Relaxed structures: amorphous Zr78Nb22 oxide

A learned potential made each cell by melting and quenching, and DFT then relaxed it at 0 K.

A cell of the glass, with its volume free (Nb6O67Zr26), relaxed in r2SCAN+rVV10:
99
Lattice="10.8044 0 0 0 10.8044 0 0 0 10.8044" pbc="T T T"
O 7.028 5.878 0.008
Zr 9.445 9.533 0.099
O 2.715 9.48 0.22
O 8.994 3.032 0.429
O 0.944 3.264 0.457
O 10.758 0.256 0.56
O 6.477 0.177 0.665
Zr 5.363 4.809 1.048
O 8.546 7.893 1.033
Nb 8.623 6.06 1.123
Zr 1.95 7.965 1.382
O 1.605 5.912 1.594
O 3.573 3.953 1.849
O 0.203 8.792 1.804
O 1.942 1.191 2.007
Nb 1.743 4.165 1.961
O 8.832 10.249 1.99
O 4.524 10.407 2.032
O 7.398 2.029 2.096
O 7.402 4.6 2.06
O 10.003 4.782 2.176
Nb 8.951 3.101 2.423
Zr 0.248 10.764 2.591
Zr 6.53 0.171 2.69
O 5.464 6.083 2.791
O 3.091 7.927 2.986
O 10.036 1.719 3.149
O 6.603 8.878 3.072
O 8.697 6.667 3.304
Zr 3.373 0.539 3.386
Zr 8.666 8.838 3.523
Zr 4.964 7.882 3.727
O 1.155 4.116 3.784
O 1.849 10.084 3.798
O 5.331 1.373 3.884
Zr 7.145 5.38 3.994
O 7.799 0.064 4.247
O 8.704 3.816 4.174
O 10.182 10.019 4.327
Zr 10.359 5.482 4.487
O 0.604 7.18 4.46
O 3.048 2.17 4.582
O 4.259 9.64 4.874
Zr 9.296 0.995 5.135
O 6.186 6.869 5.131
Zr 2.02 8.44 5.053
O 6.089 4.207 5.244
O 3.614 7.182 5.415
Zr 4.873 2.534 5.495
O 8.186 8.516 5.486
O 0.415 1.736 5.612
Zr 1.709 3.32 5.761
O 8.39 5.622 5.773
O 3.569 4.244 6.017
O 0.29 4.675 6.111
O 8.002 2.145 6.283
Zr 4.81 5.804 6.344
O 4.51 1.052 6.819
Nb 7.823 7.299 6.789
O 1.788 9.619 6.768
Zr 4.968 9.832 6.828
O 6.797 10.448 6.798
O 9.667 0.202 7.044
O 9.883 7.265 6.959
Zr 7.654 3.974 7.186
Zr 0.88 0.678 7.368
O 2.325 2.148 7.418
O 5.981 8.071 7.413
O 5.676 3.256 7.521
O 6.56 5.693 7.577
Zr 7.88 0.736 7.948
O 1.509 7.07 7.96
O 4.054 6.455 8.105
O 9.227 4.913 8.224
Zr 4.305 2.234 8.617
Nb 10.401 6.663 8.597
O 3.944 9.614 8.611
O 8.135 7.489 8.728
O 8.121 2.69 8.85
Zr 2.089 8.84 8.947
O 0.218 2.052 9.004
O 0.849 5.037 9.043
O 5.936 0.947 9.168
Nb 2.723 5.672 9.212
O 1.264 10.633 9.158
O 3.276 3.91 9.275
Zr 6.012 7.008 9.337
Zr 10.1 3.677 9.623
O 10.684 8.313 9.658
O 8.486 0.068 9.779
O 3.477 1.212 10.222
O 2.289 7.163 10.323
O 5.66 8.561 10.415
O 9.798 5.791 10.534
O 4.474 5.909 10.498
Zr 1.491 1.31 10.644
Zr 4.712 10.29 10.638
Zr 7.229 1.891 10.709
O 5.734 3.177 10.734

A cell of the glass, with its volume free (Nb8O70Zr25), relaxed in r2SCAN+rVV10:
103
Lattice="10.8922 0 0 0 10.8922 0 0 0 10.8922" pbc="T T T"
Zr 10.132 4.602 0.047
Zr 7.942 1.098 0.14
Zr 2.101 2.936 0.445
O 6.211 2.203 0.587
O 8.873 2.775 0.606
O 2.372 7.049 0.742
Zr 7.051 4.024 1.134
O 10.548 6.308 1.067
Zr 7.396 8.775 1.12
O 1.323 9.509 1.055
O 10.259 0.36 1.188
O 3.068 1.386 1.164
Zr 3.989 5.631 1.289
Zr 4.81 0.569 1.399
O 0.38 3.405 1.393
O 9.341 8.54 1.69
O 7.107 10.87 1.664
O 7.434 6.826 1.79
O 8.977 4.705 1.999
O 4.697 7.434 2.043
O 3.149 3.958 2.067
Nb 2.804 8.288 2.154
O 3.755 9.856 2.246
Nb 9.392 6.6 2.495
O 5.673 4.839 2.625
Zr 9.762 2.696 2.805
Zr 10.695 9.881 2.799
O 7.529 2.83 2.921
O 2.806 6.344 3.205
O 6.775 8.966 3.181
O 5.345 1.048 3.284
O 1.402 8.483 3.404
O 9.174 0.641 3.49
Zr 6.209 7.014 3.536
Zr 7.223 0.127 3.778
O 10.651 6.195 3.791
O 0.456 2.394 3.851
Zr 3.645 4.355 4.086
O 7.836 5.925 4.082
O 9.694 8.833 4.133
Zr 7.034 4.051 4.441
O 0.604 10.746 4.52
O 2.995 2.414 4.601
O 9.247 3.775 4.639
O 5.047 5.783 4.82
Zr 1.415 6.788 4.791
O 5.188 3.387 5.072
Zr 4.689 1.385 5.207
O 5.315 10.257 5.213
Zr 1.34 1.56 5.416
O 6.937 1.591 5.405
O 7.858 9.951 5.513
O 2.663 5.304 5.554
O 6.291 7.54 5.666
O 3.012 7.948 5.686
Zr 9.976 9.966 5.774
O 0.511 8.371 6.125
O 3.082 0.313 6.161
Nb 6.308 9.222 6.34
O 10.888 2.865 6.436
Nb 9.7 4.365 6.36
O 0.19 5.739 6.381
O 7.594 4.102 6.479
Zr 4.288 6.549 6.551
Zr 2.259 9.421 6.922
O 0.634 0.031 7.074
O 8.996 0.64 7.192
O 5.107 1.475 7.343
Zr 7.298 2.079 7.382
O 9.206 8.812 7.425
O 2.063 2.235 7.512
O 8.937 6.042 7.475
O 4.695 8.493 7.497
Zr 10.58 7.289 7.774
O 5.704 5.874 8.021
O 9.161 3.358 8.118
O 3.213 5.548 8.116
O 6.856 9.584 8.191
Nb 3.431 1.195 8.252
O 1.691 7.964 8.308
Zr 0.066 2.053 8.39
Zr 7.493 5.116 8.486
O 6.327 3.432 8.658
Nb 8.749 10.243 8.689
O 3.225 10.286 8.653
O 7.381 0.983 9.094
Zr 4.55 4.379 9.177
O 0.138 6.092 9.408
O 10.524 9.328 9.449
Nb 5.31 8.695 9.461
O 9.823 0.842 9.641
O 3.797 2.474 9.608
Zr 2.136 6.539 9.634
O 0.565 3.434 9.748
O 1.486 1.019 9.88
O 4.051 7.442 9.914
O 6.704 7.795 10.228
O 8.169 4.992 10.376
O 2.898 4.753 10.544
O 8.222 9.931 10.493
Nb 0.412 10.558 10.655
O 5.255 10.07 10.751
O 5.47 4.953 10.877

A cell of the glass, with its volume free (Nb6O65Zr25), relaxed in r2SCAN+rVV10:
96
Lattice="10.5673 0 0 0 10.5673 0 0 0 10.5673" pbc="T T T"
Nb 0.46 6.752 0.076
O 0.144 2.678 0.239
Zr 4.07 5.289 0.154
O 9.254 5.558 0.229
O 2.6 0.843 0.281
O 6.047 9.27 0.362
O 5.116 1.216 0.758
Zr 6.914 2.374 0.943
O 7.415 7.241 0.909
O 1.131 8.619 0.903
O 5.227 3.714 1.037
O 2.233 6.293 0.995
O 3.923 8.791 1.306
Zr 3.561 2.415 1.429
O 8.693 9.463 1.569
O 4.838 6.295 1.721
Nb 5.76 8.14 1.942
O 0.347 0.418 2.02
O 7.439 4.327 1.961
O 10.241 7.094 1.984
O 8.616 1.865 2.117
Nb 10.491 2.526 2.096
Nb 10.388 9.184 2.222
Zr 8.574 5.929 2.394
Zr 2.668 7.69 2.455
O 1.756 2.44 2.577
O 9.886 4.12 2.831
O 3.625 4.056 2.93
Zr 5.653 4.598 2.989
O 6.215 2.334 3.078
O 6.159 9.524 3.123
O 3.694 0.871 3.155
O 6.712 6.636 3.273
O 1.62 9.169 3.446
O 4.326 7.782 3.65
Zr 1.766 0.644 3.782
O 1.649 6.477 4.016
Zr 8.24 2.543 4.073
O 9.758 8.92 4.136
Zr 5.462 0.681 4.153
O 10.423 1.674 4.208
O 9.058 6.332 4.391
O 7.14 4.166 4.677
Zr 2.678 4.817 4.692
O 7.539 0.839 4.862
O 4.722 5.238 4.868
Zr 5.731 7.18 5.078
Nb 0.245 7.355 5.191
O 4.869 2.365 5.431
O 1.96 3.269 5.589
O 2.054 0.765 5.739
O 9.292 3.308 5.742
Zr 8.584 9.789 5.69
O 6.858 8.675 5.781
O 4.774 10.457 5.923
Zr 8.628 5.204 6.076
O 0.047 5.884 6.194
Zr 0.362 2.162 6.392
Zr 5.645 4.005 6.45
O 1.427 8.23 6.425
O 6.679 5.87 6.479
O 4.509 7.831 6.523
O 2.72 5.628 6.64
O 9.425 8.129 6.625
O 10.068 0.167 6.674
Zr 3.676 1.436 6.896
O 7.086 2.98 7.281
Zr 5.641 9.336 7.477
O 0.423 3.98 7.63
O 7.504 10.337 7.629
O 4.162 3.373 7.676
Zr 2.943 7.448 7.74
O 1.953 2.057 8.088
Zr 0.045 8.948 8.119
Zr 2.329 4.239 8.218
O 8.637 5.405 8.24
O 4.784 0.521 8.437
Zr 7.925 1.594 8.443
O 9.852 2.068 8.387
O 1.742 10.048 8.543
O 7.04 8.006 8.816
O 4.22 8.646 8.891
O 3.432 5.903 8.965
O 1.266 7.521 9.014
Zr 9.796 4.021 9.321
O 9.849 10.317 9.522
Zr 0.981 0.964 9.579
Nb 7.591 6.387 9.597
O 0.916 5.129 9.738
O 6.006 5.544 9.73
O 9.474 7.828 9.693
O 7.922 3.197 9.915
O 7.431 0.76 10.227
Zr 8.033 9.365 10.259
Zr 4.203 10.201 10.317
O 2.975 3.602 10.382
